Relaxed structures: Si0.9375Sn0.0625/Si on Si0.875Ge0.125(001)

Each layer is strained to the substrate's lattice, and an alloy is one quasirandom cell.

Bulk Si0.9375Sn0.0625, strained in its (001) plane (Si0.9375Sn0.0625), relaxed in r2SCAN+rVV10:
{"group": "C2", "cell": {"a": 10.918, "b": 10.918, "c": 11.057, "beta": 90.0}, "sites": [["Si", "2a", 0, 0.2525, 0], ["Si", "2a", 0, 0.7501, 0], ["Si", "2b", 0, 0.2506, 0.5], ["Si", "2b", 0, 0.734, 0.5], ["Si", "4c", 0.0014, 0.4983, 0.7523], ["Si", "4c", 0.0075, 0.0074, 0.759], ["Si", "4c", 0.1226, 0.3751, 0.3724], ["Si", "4c", 0.1228, 0.375, 0.8776], ["Si", "4c", 0.1247, 0.6225, 0.1223], ["Si", "4c", 0.1249, 0.1274, 0.1226], ["Si", "4c", 0.125, 0.128, 0.6284], ["Si", "4c", 0.1256, 0.6218, 0.627], ["Si", "4c", 0.1275, 0.875, 0.8774], ["Si", "4c", 0.2419, 0.2439, 0.7616], ["Si", "4c", 0.2429, 0.5075, 0.4901], ["Si", "4c", 0.2488, 0.4989, 0.9977], ["Si", "4c", 0.2498, 0.25, 0.2502], ["Sn", "4c", 0.1272, 0.8755, 0.3729]]}

A superlattice of the two layers (94 Si and 2 Sn atoms), relaxed in r2SCAN:
96
Lattice="7.7202 0 0 0 7.7202 0 0 0 32.8207" pbc="T T T"
Si 3.873 3.865 0.698
Si 7.706 3.861 0.709
Si 3.861 7.713 0.721
Si 7.717 7.717 0.732
Si 1.935 3.865 2.027
Si 5.783 3.864 2.087
Si 1.935 7.713 2.086
Si 5.784 7.714 2.093
Si 5.775 1.931 3.443
Si 1.943 1.961 3.395
Si 1.93 5.756 3.42
Si 5.786 5.787 3.466
Si 0.021 1.953 4.742
Si 3.836 1.952 4.803
Si 0.02 5.763 4.802
Si 3.836 5.764 4.81
Si 0.111 0.029 6.061
Si 3.74 0 6.112
Si 0.003 3.823 6.172
Si 3.857 3.856 6.22
Si 1.901 0.028 7.552
Sn 5.808 0.025 7.569
Si 1.907 3.837 7.563
Si 5.814 3.825 7.571
Si 1.814 5.793 8.863
Si 1.925 1.936 8.979
Si 5.916 5.664 8.979
Si 5.788 2.047 9.095
Si 0.023 1.954 10.395
Si 3.832 1.96 10.405
Si 0.035 5.766 10.387
Sn 3.835 5.772 10.39
Si 0.004 0.003 11.737
Si 3.86 0.121 11.846
Si 0.037 3.858 11.785
Si 3.83 3.749 11.897
Si 5.816 0.025 13.147
Si 1.908 0.025 13.154
Si 1.907 3.839 13.216
Si 5.817 3.84 13.155
Si 5.824 1.93 14.538
Si 1.929 5.806 14.515
Si 5.793 5.794 14.492
Si 1.899 1.917 14.563
Si 3.867 1.925 15.872
Si 7.716 1.925 15.931
Si 3.867 5.797 15.865
Si 7.716 5.798 15.871
Si -0.001 3.875 17.248
Si 3.863 3.863 17.226
Si 3.867 7.719 17.236
Si 7.715 7.708 17.26
Si 1.936 3.867 18.595
Si 5.786 3.867 18.598
Si 1.936 7.715 18.599
Si 5.786 7.715 18.609
Si 1.932 1.932 19.95
Si 5.789 1.933 19.955
Si 1.937 5.79 19.961
Si 5.785 5.788 19.966
Si 0.002 1.931 21.31
Si 3.86 1.932 21.314
Si 0.002 5.79 21.314
Si 3.86 5.789 21.325
Si 0.001 0.001 22.671
Si 3.86 0.003 22.675
Si 0.001 3.86 22.672
Si 3.86 3.858 22.677
Si 1.929 0.001 24.031
Si 5.791 0.001 24.031
Si 1.929 3.859 24.031
Si 5.791 3.859 24.031
Si 1.929 1.931 25.389
Si 5.791 1.93 25.39
Si 1.93 5.79 25.388
Si 5.791 5.79 25.389
Si 0.001 1.931 26.747
Si 3.859 1.931 26.747
Si 0.001 5.789 26.747
Si 3.859 5.789 26.747
Si 0.002 0 28.102
Si 3.858 0 28.103
Si 0.001 3.859 28.106
Si 3.859 3.86 28.107
Si 1.929 0.001 29.464
Si 5.791 0.001 29.454
Si 1.929 3.859 29.468
Si 5.791 3.859 29.464
Si 1.929 1.928 30.828
Si 5.791 1.924 30.817
Si 1.927 5.791 30.823
Si 5.792 5.796 30.812
Si 3.865 1.924 32.179
Si 7.714 1.924 32.184
Si 3.865 5.795 32.169
Si 7.714 5.795 32.18
